Relaxed structures: Ir3Ca on amorphous Al2O3

The learned potential PET-MAD made the oxide and the electrode by melting and quenching. DFT then relaxed the atoms toward forces of 0.1 eV/Å.

A periodic stack of oxide and electrode (Al58Ca14Ir42O87), relaxed in r2SCAN:
201
Lattice="10.5 0 0 0 10.5 0 0 0 28.2259" pbc="T T T"
O 0.392 6.62 0.155
O 8.389 2.294 0.324
Al 1.106 2.868 0.362
O 2.86 2.299 0.55
O 5.981 6.535 0.459
O 8.433 8.219 0.531
Al 7.851 9.945 0.549
Al 4.215 1.121 0.603
O 8.621 5.735 0.647
O 10.311 3.91 1.021
Al 4.618 5.668 1.203
O 0.565 1.266 1.302
O 1.863 9.04 1.308
Al 7.103 7.456 1.432
Al 10.202 5.579 1.479
O 2.924 6.155 1.486
O 6.387 9.045 1.578
O 7.905 0.38 2.085
O 5.142 1.067 2.097
Al 8.38 2.067 2.066
O 7.096 3.18 2.639
O 5.244 4.956 2.639
Al 6.296 10.263 2.849
Al 1.64 9.342 2.941
O 0.439 6.12 2.966
Al 0.492 1.16 3.129
Al 2.203 6.375 3.087
O 7.106 6.724 3.068
O 9.63 2.304 3.244
Al 5.684 2.287 3.271
Al 7.175 4.862 3.361
O 10.452 9.883 3.427
O 2.21 0.427 3.485
O 2.229 7.96 3.893
O 8.853 4.818 4.032
O 2.769 5.088 4.131
O 6.487 1.017 4.243
O 5.533 9.144 4.15
O 4.462 2.983 4.281
Al 4.575 4.806 4.286
Al 6.142 7.474 4.378
Al 10.067 5.983 4.576
Al 9.856 3.149 4.829
O 0.767 1.919 4.944
O 6.358 4.595 4.93
O 4.753 6.523 4.933
Al 10.061 9.369 5.076
Al 2.007 0.722 5.246
O 10.423 7.593 5.315
O 0.368 4.608 5.466
Al 4.757 9.892 5.646
Al 1.866 8.082 5.697
O 8.424 2.604 5.819
Al 2.099 4.805 5.791
O 7.165 7.491 5.815
O 8.636 10.125 5.832
O 3.685 0.852 5.851
Al 7.27 1.115 5.852
O 1.169 9.747 5.857
Al 4.356 2.511 6.008
O 3.629 8.656 6.233
Al 7.138 3.786 6.291
O 2.361 6.482 6.443
O 3.314 3.804 6.516
Al 4.095 6.965 6.527
O 6.038 2.395 6.578
O 6.226 10.169 6.634
Al 7.569 9.001 6.687
Al 6.975 6.593 7.442
O 7.433 4.921 7.574
O 5.25 6.806 7.788
O 7.741 8.07 8.163
Ca 5.508 8.666 9.27
Ca 9.384 8.677 9.84
Ca 7.58 4.011 9.875
Ca 3.318 5.283 10.502
Ir 7.334 0.674 10.995
Ir 9.815 5.736 11.295
Ir 3.058 8.79 11.471
Ir 9.798 3.07 11.632
Ir 5.17 10.026 11.649
Ir 7.205 8.618 11.677
Ir 5.335 2.024 11.931
Ir 5.16 7.02 11.921
Ir 7.511 6.115 11.992
Ir 1.303 7.142 12.17
Ir 9.421 0.426 12.351
Ir 1.143 4.597 12.485
Ir 7.62 2.75 12.603
Ir 9.422 8.057 12.639
Ir 3.162 3.151 12.677
Ir 3.206 0.659 12.824
Ir 1.082 9.649 12.829
Ir 5.648 4.575 12.888
Ir 0.944 1.902 13.233
Ir 3.326 5.825 13.284
Ca 6.768 0.174 14.051
Ca 9.406 4.733 14.175
Ca 4.05 8.495 14.241
Ir 4.687 2.261 14.515
Ir 9.497 9.669 14.616
Ir 9.152 1.792 14.651
Ca 7.108 7.091 14.695
Ir 2.113 4.185 14.893
Ca 0.777 7.431 15.042
Ir 6.953 3.233 15.11
Ir 2.045 10.498 15.084
Ir 4.702 4.738 15.394
Ir 0.733 2.117 16.225
Ir 4.498 0.333 16.251
Ir 2.801 6.193 16.46
Ir 3.289 2.665 16.59
Ir 8.399 0.424 16.671
Ir 6.334 9.368 16.738
Ir 8.869 3.248 16.774
Ir 8.786 8.32 16.803
Ir 2.901 8.665 16.808
Ir 0.641 4.594 16.896
Ir 6.725 5.026 16.885
Ir 9.078 5.937 16.943
Ir 5.2 7.157 16.881
Ir 0.264 9.935 16.896
Ir 2.353 0.562 17.603
Ca 6.138 2.015 18.013
Ca 3.951 4.753 18.473
Ca 0.851 7.412 18.533
Ca 10.197 1.794 18.946
Ca 7.48 6.922 19.174
O 1.357 6.512 20.542
O 4.198 5.264 20.691
O 9.027 7.494 20.889
O 5.478 1.829 21.02
O 7.326 4.805 21
Al 5.804 5.453 21.416
Al 2.76 5.965 21.425
O 6.156 7.254 21.43
Al 10.462 6.779 21.593
Al 8.701 3.983 21.789
O 7.274 9.684 21.765
Al 6.159 0.448 21.91
Al 7.81 8.07 22.006
O 9.953 5.217 22.317
O 3.378 7.331 22.411
Al 5.259 2.766 22.493
Al 4.929 8.136 22.454
O 4.697 9.91 22.577
O 2.071 5.224 22.905
O 5.384 4.54 23.001
O 0.568 7.685 23.005
O 6.423 1.588 23.306
O 3.824 2.095 23.388
O 8.49 3.472 23.474
Al 0.512 4.808 23.684
O 8.274 7.605 23.669
Al 3.842 0.288 23.825
Al 2.121 6.908 23.815
O 5.648 7.46 23.918
Al 7.712 2.233 24.327
Al 5.195 5.752 24.314
O 2.149 0.608 24.422
Al 2.386 2.417 24.437
O 0.827 3.209 24.472
Al 9.896 7.508 24.494
O 2.624 8.484 24.827
O 3.587 6.1 24.949
O 0.623 6.174 24.865
Al 7.09 7.653 25.144
O 10.249 9.264 25.071
O 9.039 1.353 25.21
Al 1.434 9.72 25.273
O 4.749 0.323 25.369
O 6.373 5.838 25.638
O 7.287 9.457 25.566
O 6.633 2.443 25.737
Al 4.95 2.011 25.778
Al 10.15 2.7 25.769
O 3.437 2.935 25.784
Al 8.877 10.161 25.824
Al 3.794 7.578 25.858
O 8.774 7.257 26.079
O 5.337 8.156 26.379
O 9.388 4.033 26.484
Al 5.705 9.841 26.601
O 1.528 9.94 27.035
O 0.608 1.961 27.075
Al 6.09 5.4 27.291
O 2.864 7.467 27.36
Al 3.456 3.464 27.511
O 5.001 2.225 27.611
Al 6.871 2.242 27.556
O 9.288 10.273 27.581
O 6.721 0.374 27.684
O 1.923 4.359 27.743
Al 9.273 7.063 27.722
O 6.972 4.036 27.812
O 4.431 4.898 27.815
Al 0.36 0.425 27.975
O 4.148 10.09 27.96
Al 8.759 4.027 28.08
Al 2.041 6.082 28.078
Al 2.704 9.097 28.075

A periodic stack of oxide and electrode (Al58Ca14Ir42O87), relaxed in r2SCAN:
201
Lattice="10.5 0 0 0 10.5 0 0 0 26.2527" pbc="T T T"
O 7.894 0.056 0.139
O 2.348 1.537 0.378
Al 8.618 1.567 0.812
O 6.927 7.516 0.815
Al 2.152 7.995 1.048
Al 7.239 4.057 1.08
O 0.657 3.254 1.177
O 5.327 3.797 1.205
Al 0.177 9.807 1.191
Al 1.614 4.797 1.309
O 4.12 8.105 1.255
O 2.001 9.731 1.477
O 0.132 8.105 1.631
O 8.476 3.052 1.836
O 9.803 0.639 1.966
Al 2.549 0.892 2.049
O 2.135 6.497 1.961
O 10.44 5.269 2.228
Al 10.005 3.599 2.439
O 7.078 5.318 2.445
O 2.771 4.235 2.526
Al 4.271 3.387 2.608
Al 7.269 7.102 2.582
Al 10.473 6.889 2.877
O 4.067 1.618 2.95
Al 4.375 8.224 3.026
O 6.142 8.288 3.32
O 1.602 1.056 3.463
O 8.791 7.128 3.516
Al 2.556 5.679 3.635
Al 10.407 1.023 3.653
O 10.014 2.786 4.006
O 4.941 4.202 4.04
Al 6.627 4.661 4.035
O 3.964 6.77 4.007
O 3.795 9.548 4.083
O 1.097 6.636 4.243
O 7.419 3.196 4.503
O 9.653 10.351 4.611
Al 4.273 0.832 4.675
O 6.113 0.293 4.835
O 2.489 4.48 5.014
O 6.669 6.168 4.973
Al 6.333 9.065 4.963
Al 8.465 6.779 5.334
Al 6.722 1.863 5.444
Al 9.014 3.337 5.473
Al 5 6.552 5.49
O 5.017 2.295 5.668
O 7.769 8.495 5.696
Al 4.037 3.816 5.755
O 8.914 5.099 5.791
Al 3.412 9.071 5.849
Al 9.334 9.35 5.94
Al 0.999 6.892 5.972
O 5.057 8.273 5.992
O 9.947 7.653 6.124
O 3.405 0.285 6.285
Al 1.429 3.824 6.31
O 2.38 7.839 6.484
O 8.071 2.02 6.58
O 10.408 2.936 6.614
O 4.588 5.313 6.652
O 2.847 2.955 6.886
O 1.06 5.436 6.988
O 9.657 10.252 7.361
Al 9.637 1.495 7.675
Al 2.978 1.407 7.842
Ca 2.792 6.104 8.293
Ca 9.848 4.802 8.374
Ca 6.372 1.758 9.103
Ca 6.245 5.673 9.053
Ca 10.082 9.072 9.265
Ir 1.089 1.804 9.517
Ca 4.776 8.926 10
Ir 9.003 1.829 10.071
Ir 2.184 10.096 10.184
Ir 3.725 1.571 10.261
Ir 2.46 3.852 10.616
Ir 7.538 8.042 10.662
Ir 0.974 6.022 10.791
Ir 8.818 5.949 10.863
Ir 3.696 6.128 10.904
Ir 10.377 3.682 11.001
Ir 5.128 3.853 11.009
Ir 8.059 10.393 11.149
Ir 7.672 3.614 11.409
Ir 2.041 8.128 11.482
Ir 6.16 6.199 11.852
Ir 5.878 1.443 12.028
Ca 0.391 0.785 12.152
Ir 6.134 9.373 12.488
Ir 3.764 10.388 12.502
Ir 3.599 2.513 12.727
Ca 9.703 7.799 12.839
Ir 1.55 4.467 12.941
Ir 4.254 7.623 12.973
Ir 9.375 4.482 13.288
Ir 4.219 4.978 13.36
Ir 7.661 2.48 13.699
Ir 8.195 10.363 13.759
Ir 2.027 8.842 13.917
Ir 6.879 4.995 13.956
Ir 6.722 7.679 14.305
Ir 2.168 0.86 14.496
Ir 0.231 2.542 14.558
Ir 2.452 6.473 14.612
Ir 5.318 3.159 14.852
Ir 4.683 9.407 14.865
Ir 10.428 10.13 14.877
Ir 2.719 3.503 15.076
Ir 6.297 0.807 15.21
Ir 0.515 5.061 15.291
Ir 8.648 6.432 15.274
Ir 0.306 7.688 15.531
Ir 8.744 1.304 15.839
Ir 8.708 3.853 15.778
Ca 4.987 6.025 15.996
Ir 3.967 1.314 16.072
Ca 7.853 9.043 16.733
Ca 2.448 9.248 16.936
Ca 0.838 2.476 17.261
Ca 6.522 2.671 17.502
Ca 9.716 5.62 17.899
Al 3.533 1.279 18.462
O 2.374 10.491 18.972
O 8.226 8.82 19.1
O 4.948 2.116 19.323
O 2.517 2.732 19.32
O 7.737 1.38 19.351
O 10.4 3.914 19.405
O 5.186 4.77 19.493
O 10.274 1.172 19.57
Al 9.146 2.59 19.659
Al 8.916 10.341 19.791
Al 4.036 3.548 19.951
O 5.331 10.192 20.113
Al 1.12 0.111 20.159
Al 6.17 1.166 20.226
Al 1.404 3.752 20.283
Al 7.758 7.641 20.3
O 5.949 7.522 20.368
O 2.638 4.987 20.587
O 7.75 5.728 20.563
Al 5.933 5.779 20.626
O 10.424 9.395 20.589
Al 5.096 8.883 21.138
O 8.746 2.982 21.412
O 8.319 10.484 21.461
O 1.742 0.415 21.84
O 6.425 1.945 21.809
O 4.092 3.344 21.79
Al 8.552 4.71 21.839
O 8.422 7.904 21.884
O 1.091 3.215 21.988
Al 3.525 5.003 22.099
O 3.626 8.83 22.156
Al 9.615 9.308 22.234
O 5.165 5.729 22.296
Al 8.112 1.456 22.445
O 9.96 5.344 22.691
O 5.986 9.11 22.665
Al 0.952 1.653 22.832
Al 2.142 9.458 22.831
Al 5.141 2.46 22.887
O 0.639 8.614 23.142
O 9.883 0.937 23.158
Al 0.883 4.49 23.231
Al 7.408 8.346 23.275
O 7.625 4.77 23.378
O 2.426 5.408 23.417
O 4.427 1.007 23.502
Al 4.607 9.712 23.649
Al 5.981 5.476 23.937
O 8.758 9.207 23.934
O 7.471 1.001 24.061
O 1.833 2 24.303
O 5.285 3.724 24.293
O 6.928 7.051 24.388
O 2.91 9.843 24.404
Al 9.125 5.023 24.478
O 0.06 3.973 24.706
Al 9.135 0.254 24.841
Al 0.259 8.12 24.839
Al 3.172 1.018 25.085
Al 2.873 6.013 25.094
O 4.626 6.458 25.142
O 9.576 6.773 25.096
O 5.548 9.378 25.209
Al 6.463 0.528 25.485
O 1.843 7.444 25.567
O 10.456 9.632 25.7
O 9.819 1.668 25.755
Al 0.876 2.568 25.817
Al 7.972 6.849 25.825
O 4.83 1.305 25.897
Al 5.403 2.944 25.916
O 2.381 4.666 26.009
O 7.924 5.089 25.997
O 7.077 2.508 26.229
Al 5.305 7.871 26.158

A periodic stack of oxide and electrode (Al58Ca14Ir42O87), relaxed in r2SCAN:
201
Lattice="10.5 0 0 0 10.5 0 0 0 27.3058" pbc="T T T"
O 8.321 8.437 0.067
O 6.042 0.17 0.336
O 0.612 0.795 0.254
O 8.271 2.002 0.448
O 5.709 7.543 0.447
Al 6.649 8.997 0.649
Al 6.47 5.995 0.653
Al 9.418 7.244 0.829
Al 9.807 1.553 1.148
Al 2.117 1.494 1.264
Al 3.445 6.137 1.268
O 4.99 5.119 1.354
Al 1.958 8.801 1.473
Al 7.12 1.02 1.711
O 7.98 6.388 1.654
O 0.464 7.733 1.768
O 3.152 2.845 1.948
O 6.065 2.312 2.242
Al 4.825 3.485 2.244
O 3.248 7.737 2.228
O 2.276 10.415 2.224
O 0.623 2.159 2.331
O 2.211 5.311 2.314
O 7.034 9.673 2.279
O 8.88 0.951 2.561
Al 1.04 6.458 3.021
O 9.996 5.639 3.259
Al 8.243 5.969 3.318
Al 2.437 3.696 3.369
Al 10.13 1.408 3.687
O 4.217 4.176 3.846
Al 7.044 9.054 3.912
Al 2.291 0.277 3.968
O 7.866 4.388 4.056
Al 3.628 7.912 4.07
O 8.062 7.526 4.158
O 2.752 1.932 4.337
O 5.479 8.301 4.288
O 1.761 7.357 4.381
O 0.581 0.136 4.534
O 1.272 4.343 4.604
Al 9.878 4.464 4.637
O 3.299 9.582 4.747
O 9.828 2.662 4.831
O 7.424 10.247 5.115
O 5.696 2.136 5.434
Al 6.957 3.53 5.362
Al 4.444 4.955 5.448
O 4.123 6.679 5.422
Al 3.909 2.174 5.661
O 9.308 5.571 5.907
Al 8.611 7.179 5.852
Al 5.531 7.711 5.995
O 6.016 4.763 6.141
Al 1.207 7.435 6.11
O 10.033 8.217 6.077
Al 6.864 0.945 6.227
Al 0.196 9.875 6.159
O 3.374 3.788 6.304
Al 1.67 4.334 6.348
O 7.922 2.481 6.503
Al 9.728 2.322 6.604
Al 3.363 9.755 6.595
O 7.077 7.323 6.689
O 1.73 9.08 6.718
O 3.593 0.948 6.851
O 1.548 5.972 6.937
O 9.9 0.632 7.022
O 0.425 3.442 7.19
O 4.767 8.829 7.151
O 6.465 0.34 7.827
Ca 6.988 5.506 8.225
Al 5.789 9.358 8.688
Ca 4.636 1.688 8.861
Ca 0.538 5.227 8.919
Ca 8.717 0.148 8.992
Ir 1.852 8.383 10.274
Ir 4.803 4.18 10.413
Ir 7.243 8.399 10.396
Ir 8.679 6.146 10.623
Ir 3.281 6.232 10.622
Ir 2.651 0.236 10.678
Ir 5.962 6.316 10.748
Ir 9.837 8.371 10.696
Ir 4.6 8.55 10.801
Ir 0.815 1.788 10.947
Ir 2.327 3.876 11.155
Ir 7.321 4.001 11.204
Ir 6.073 0.154 11.334
Ir 8.803 1.843 11.295
Ir 10.069 4.035 11.405
Ir 4.323 2.144 11.648
Ir 0.76 6.433 11.638
Ir 8.449 9.97 12.006
Ir 2.788 7.792 12.643
Ca 0.826 9.882 12.741
Ir 6.693 2.232 12.835
Ir 3.887 10.228 12.894
Ir 2.223 2.077 13.169
Ca 4.417 4.948 13.207
Ca 6.158 8.159 13.441
Ir 1.163 4.501 13.456
Ca 8.482 5.307 13.505
Ca 9.839 2.101 14.148
Ir 0.679 7.062 14.117
Ir 4.594 1.837 14.379
Ir 8.736 9.533 14.448
Ir 6.892 0.481 15.01
Ir 2.426 0.352 15.102
Ir 2.812 8.243 15.108
Ir 6.864 3.042 15.323
Ir 4.795 9.717 15.437
Ir 2.424 3.041 15.46
Ir 2.607 5.655 15.467
Ir 0.484 9.325 15.547
Ir 9.073 7.289 15.6
Ir 0.021 5.131 15.698
Ir 4.686 4.22 15.918
Ir 4.799 6.877 15.888
Ir 7.038 5.758 16.024
Ir 0.468 2.842 16.798
Ir 8.695 3.822 16.769
Ca 9.05 0.713 17.131
Ca 6.845 8.552 17.169
Ca 4.442 1.484 17.267
Ca 0.976 7.178 17.595
Ir 8.584 5.931 18.037
Ca 5.75 5.149 18.514
O 8.784 1.126 19.307
O 6.264 3.226 19.84
Al 8.056 10.035 19.882
Al 7.731 2.243 20.099
O 9.475 6.471 20.111
O 9.836 9.411 20.16
O 2.17 9.6 20.211
O 2.851 6.548 20.385
O 4.252 1.26 20.482
Al 8.162 5.299 20.532
O 6.472 6.015 20.556
O 0.947 1.726 20.693
O 4.892 8.745 20.658
Al 0.692 10.351 20.718
O 6.908 0.719 20.843
Al 3.102 8.253 20.781
Al 4.99 2.873 20.924
O 8.825 3.494 20.874
O 3.29 3.581 20.86
Al 2.667 1.862 21.062
Al 6.256 7.644 21.123
Al 9.418 7.946 21.053
Al 5.345 10.448 21.131
O 7.751 8.562 21.227
Al 2.587 5.167 21.415
Al 10.452 3.081 21.49
O 0.819 4.716 21.784
O 8.407 5.719 22.418
O 0.001 7.537 22.488
O 0.586 10.119 22.474
O 2.835 8.118 22.557
O 5.196 2.776 22.665
O 2.723 1.411 22.767
Al 10.178 5.815 22.765
O 5.819 7.371 22.866
O 5.088 10.41 22.87
O 3.614 5.422 22.968
O 0.059 2.471 23.156
Al 4.084 7.138 23.364
Al 1.249 8.59 23.414
Al 1.193 0.896 23.554
Al 4.32 1.437 23.636
Al 7.101 6.263 23.578
Al 4.718 4.148 23.745
O 6.071 5.057 24.228
O 10.36 5.199 24.428
Al 5.384 9.533 24.438
O 1.823 9.905 24.57
O 3.737 2.977 24.65
Al 0.048 3.302 24.78
O 1.602 7.25 24.81
O 8.195 6.858 24.896
O 4.245 8.123 24.875
O 4.639 0.491 25.149
O 6.931 9.29 25.087
O 1.074 1.704 25.203
O 9.936 9.434 25.475
O 8.966 3.538 25.584
Al 8.422 8.603 25.551
Al 2.498 2.657 25.823
Al 8.857 5.397 25.752
O 1.434 4.063 25.921
Al 1.146 5.85 25.881
Al 2.804 7.978 25.911
Al 0.865 10.248 26.069
O 5.934 2.668 26.403
Al 7.535 3.177 26.627
Al 5.016 1.256 26.682
O 7.441 4.978 26.879
O 10.099 6.175 26.854
O 2.683 6.466 26.97
O 3.208 1.624 27.083
O 2.06 9.123 27.052

A periodic stack of oxide and electrode (Al58Ca14Ir42O87), relaxed in r2SCAN:
201
Lattice="10.5 0 0 0 10.5 0 0 0 26.9496" pbc="T T T"
O 8.292 2.893 0.042
O 8.611 0.225 0.073
Al 5.281 4.987 0.345
Al 8.06 6.899 0.453
O 5.7 3.225 0.6
O 6.328 6.329 0.615
O 3.55 5.113 0.779
O 4.137 8.32 0.95
O 4.861 0.635 1.051
O 1.07 6.211 1.143
Al 2.516 7.441 1.1
Al 3.294 10.006 1.182
Al 1.07 1.912 1.251
O 7.426 8.382 1.434
Al 7.241 2.983 1.526
Al 5.725 7.855 1.719
Al 8.833 0.432 1.758
O 1.869 3.332 1.776
O 2.421 0.938 1.888
O 1.866 8.962 1.878
O 8.902 6.555 2.008
O 10.091 1.652 2.234
O 7.315 1.301 2.267
Al 2.493 4.93 2.319
O 9.665 9.534 2.332
Al 5.691 0.587 2.615
Al 10.495 6.157 2.589
O 7.216 4.232 2.665
O 3.009 6.659 2.723
Al 8.627 8.181 2.769
O 5.594 9.352 2.884
Al 2.994 2.305 2.994
Al 0.783 9.111 3.347
O 3.639 3.97 3.383
O 5.687 6.735 3.352
O 0.984 5.058 3.522
O 4.561 1.535 3.619
O 10.302 7.598 3.691
Al 0.005 1.527 3.944
Al 6.938 5.379 3.943
Al 4.003 6.963 4.132
O 1.688 1.984 4.221
O 7.908 8.417 4.412
Al 6.217 8.96 4.496
O 0.084 10.369 4.507
O 1.996 8.608 4.734
O 8.357 5.873 4.829
O 6.315 0.188 4.987
O 9.152 2.067 4.976
Al 4.23 4.291 5.027
Al 1.403 5.127 5.236
O 4.656 8.328 5.195
O 5.925 4.662 5.261
O 3.181 5.731 5.269
Al 9.314 7.241 5.257
Al 4.867 1.46 5.429
Al 7.625 1.241 5.699
Al 3.269 9.272 5.814
O 3.718 2.879 5.909
O 3.424 0.49 5.991
Al 2.128 2.005 5.973
O 0.423 6.364 5.951
O 1.046 3.63 6.109
O 6.303 2.256 6.237
Al 1.186 7.89 6.249
Al 10.028 10.348 6.232
O 10.059 8.586 6.404
Al 9.984 2.833 6.451
O 0.565 1.281 6.77
O 8.452 0.271 6.873
Al 6.717 3.932 6.927
O 8.56 3.501 7.157
O 2.506 8.486 7.201
Ca 3.584 7.811 9.036
Ca 7.125 10.466 8.971
Ca 8.659 3.792 9.441
Ca 4.873 4.073 10.114
Ca 0.378 0.599 10.233
Ca 9.925 7.508 10.312
Ir 1.296 5.319 10.654
Ir 5.548 8.23 11.242
Ir 7.973 1.534 11.304
Ir 7.972 9.282 11.489
Ir 3.412 9.689 11.511
Ir 5.729 0.297 11.635
Ir 2.994 7.105 11.552
Ir 3.715 1.888 11.798
Ir 0.795 3.066 11.768
Ir 9.543 4.955 11.827
Ir 7.232 4.032 12.068
Ir 7.531 6.731 12.116
Ir 5.075 5.896 12.344
Ir 1.161 8.818 12.311
Ir 1.673 0.775 12.643
Ir 2.797 4.46 12.604
Ir 9.613 0.176 12.844
Ir 0.833 6.366 12.991
Ir 5.019 3.413 13.236
Ir 9.226 2.728 13.324
Ir 9.349 8.12 13.47
Ir 6.771 1.672 13.632
Ca 6.511 8.974 14.027
Ir 6.754 5.466 14.27
Ir 1.094 2.585 14.421
Ir 9.385 5.354 14.418
Ca 3.046 7.779 14.36
Ca 3.755 0.584 14.595
Ir 0.699 9.815 14.77
Ir 4.161 5.111 14.92
Ir 1.569 5.048 15.077
Ir 7.861 3.31 15.491
Ir 0.288 7.271 15.534
Ir 9.635 1.417 15.617
Ir 5.35 2.712 15.666
Ir 8.871 9.386 15.82
Ir 8.015 6.957 15.917
Ir 7.202 0.813 16.017
Ir 5.392 7.102 16.111
Ir 2.88 3.087 16.188
Ir 1.538 1.022 16.558
Ir 6.262 4.85 16.722
Ir 3.886 8.836 16.94
Ir 6.6 9.069 16.989
Ca 10.071 4.386 17.095
Ir 1.465 8.998 17.12
Ca 2.913 6.049 17.518
Ca 4.759 0.902 17.898
Ca 9.056 0.027 18.613
Ca 7.58 6.731 18.722
O 10.389 5.966 18.947
Al 0.294 7.761 19.09
Al 1.928 10.127 19.408
O 0.463 0.571 19.838
O 3.469 0.595 19.786
O 9.236 8.237 20.003
O 1.697 8.315 20.186
O 8.222 4.672 20.273
Al 10.009 4.983 20.337
O 8.506 1.955 20.385
O 5.596 2.812 20.623
O 0.42 3.436 20.597
Al 10.193 1.796 20.749
Al 4.133 1.724 20.894
O 6.872 7.185 20.958
Al 7.341 3.105 21.064
O 1.586 5.799 21.149
O 4.241 5.812 21.171
O 3.264 3.214 21.291
Al 2.6 7.288 21.338
Al 1.817 4.09 21.478
Al 8.202 8.394 21.453
Al 4.847 4.194 21.618
O 4.107 8.34 21.571
Al 7.908 5.818 21.765
Al 5.3 7.056 21.869
O 9.702 5.635 21.958
O 7.865 9.938 22.012
O 2.165 10.411 22.076
O 6.66 4.641 22.152
O 4.693 0.836 22.372
Al 3.735 9.825 22.432
O 10.102 1.219 22.474
O 7.214 2.103 22.812
Al 8.392 0.784 22.9
Al 0.66 6.068 22.91
O 8.264 7.311 22.936
O 1.283 4.369 23.138
O 1.857 7.428 23.086
Al 1.047 0.507 23.19
O 4.902 3.571 23.373
Al 5.567 1.937 23.485
O 5.459 6.609 23.516
Al 5.787 5.035 24.109
O 3.744 9.216 24.12
O 1.647 1.89 24.195
Al 0.846 3.427 24.505
O 10.358 6.337 24.519
Al 8.605 6.747 24.541
Al 2.138 8.425 24.583
O 1.172 9.959 24.642
O 8.572 0.426 24.66
O 7.535 5.181 24.816
O 9.674 3.092 24.948
O 5.234 1.242 25.119
Al 4.703 9.961 25.39
Al 1.949 0.901 25.65
O 4.746 4.775 25.608
Al 8.636 4.221 25.846
O 1.47 4.545 25.779
O 6.203 9.344 25.803
Al 7.873 9.63 25.818
O 8.439 7.911 25.88
Al 9.25 1.554 25.967
O 1.917 7.45 26.107
Al 3.125 4.216 26.23
Al 0.61 6.116 26.228
O 3.15 2.451 26.347
O 3.165 10.304 26.349
O 0.518 1.436 26.609
Al 4.778 1.894 26.747
O 9.317 5.616 26.661
